Relaxed surfaces of Gd3RuO7 (Cmcm)

Miller indices refer to the conventional cell with roughly a = 10.6 Å, b = 7.3 Å, c = 7.4 Å. A slab's termination, or an adsorbate's site, needn't be the most stable one. Unless it was free, the lattice is the bulk crystal's, which may come from another functional.

A (101) slab (36 Gd, 84 O and 12 Ru atoms, net moment 48 μB), relaxed in r2SCAN+rVV10 with the first 46 atoms held:
132
Lattice="7.242 0 0 0 12.9306 0 0 0 33.5672" pbc="T T F"
O 6.604 0.917 13.752
O 4.259 7.383 13.752
O 1.362 2.906 14.246
O 2.259 9.372 14.246
O 7.045 6.234 14.552
O 3.818 12.7 14.552
O 5.88 3.255 14.747
O 4.983 9.72 14.747
Gd 5.041 5.44 15.104
Gd 5.822 11.905 15.104
Ru 0 1.972 15.268
Gd 3.621 1.972 15.268
Gd 0 8.437 15.268
Ru 3.621 8.437 15.268
Gd 1.42 4.97 15.432
Gd 2.201 11.435 15.432
O 1.362 0.689 15.789
O 2.259 7.155 15.789
O 3.424 4.175 15.984
O 0.197 10.64 15.984
O 5.88 1.038 16.29
O 4.983 7.503 16.29
O 0.638 3.027 16.784
O 2.983 9.492 16.784
O 5.88 5.016 17.277
O 4.983 11.481 17.277
O 3.424 1.878 17.583
O 0.197 8.344 17.583
O 1.362 5.364 17.778
O 2.259 11.829 17.778
Gd 1.42 1.084 18.136
Gd 2.201 7.549 18.136
Ru 0 4.081 18.299
Gd 3.621 4.081 18.299
Gd 0 10.547 18.299
Ru 3.621 10.547 18.299
Gd 5.041 0.614 18.463
Gd 5.822 7.079 18.463
O 5.88 2.799 18.82
O 4.983 9.264 18.82
O 3.818 6.284 19.016
O 7.045 12.75 19.016
O 1.362 3.147 19.321
O 2.259 9.612 19.321
O 6.604 5.136 19.815
O 4.259 11.601 19.815
O 3.971 2.846 7.816
O 2.163 5.16 8.308
O 1.406 11.665 8.292
O 7.096 2.097 8.587
O 3.792 8.542 8.563
O 5.808 11.843 8.587
O 5.055 5.397 8.697
Gd 5.124 1.304 9.017
Ru 3.647 4.137 9.068
Gd 0.208 4.216 9.228
Gd 5.652 7.536 9.164
Gd 3.507 10.664 9.233
Ru 7.229 10.829 9.239
Gd 1.424 0.831 9.446
Gd 2.254 7.179 9.445
O 1.33 9.403 9.657
O 2.16 2.964 9.806
O 3.455 0.017 9.881
O 0.213 6.505 9.916
O 5.889 9.698 10.126
O 4.878 3.175 10.301
O 3.042 5.299 10.74
O 0.667 11.72 10.757
O 5.882 0.767 11.215
O 5.026 7.248 11.246
O 0.209 4.164 11.497
O 3.414 10.603 11.454
O 1.354 1.125 11.743
O 2.31 7.646 11.719
Gd 2.246 3.342 12.053
Gd 1.415 9.759 12.055
Ru 3.602 6.292 12.249
Gd 7.141 6.324 12.235
Gd 3.727 12.817 12.196
Ru 7.227 12.791 12.276
Gd 5.823 2.876 12.36
Gd 5.027 9.321 12.387
O 5.828 11.516 12.742
O 5.011 5.05 12.772
O 7.028 8.543 12.946
O 3.835 2.057 12.966
O 2.277 5.387 13.281
O 1.297 11.814 13.28
O 2.324 0.704 20.287
O 1.344 7.132 20.286
O 3.835 3.975 20.621
O 7.028 10.462 20.601
O 5.035 1.002 20.825
O 5.852 7.469 20.796
Gd 5.836 3.197 21.18
Gd 5.04 9.642 21.208
Ru 0.019 6.226 21.318
Gd 3.722 6.195 21.333
Ru 3.636 12.658 21.291
Gd 7.136 12.632 21.371
Gd 2.206 2.76 21.513
Gd 1.375 9.177 21.515
O 1.311 4.873 21.848
O 2.267 11.393 21.824
O 0.207 1.916 22.113
O 3.412 8.355 22.071
O 5.837 5.271 22.321
O 4.981 11.752 22.352
O 2.954 0.799 22.811
O 0.579 7.219 22.827
O 5.985 9.344 23.266
O 4.974 2.821 23.441
O 3.408 6.014 23.651
O 0.166 12.501 23.687
O 1.461 9.554 23.762
O 2.291 3.115 23.91
Gd 1.367 5.34 24.122
Gd 2.197 11.687 24.122
Ru 3.634 1.69 24.328
Gd 0.114 1.854 24.334
Gd 3.413 8.303 24.339
Gd 5.211 4.982 24.403
Ru 7.216 8.382 24.499
Gd 5.739 11.214 24.551
O 5.808 7.121 24.871
O 5.055 0.675 24.98
O 7.071 3.977 25.004
O 3.767 10.421 24.98
O 2.215 0.854 25.276
O 1.458 7.359 25.259
O 6.892 9.673 25.751
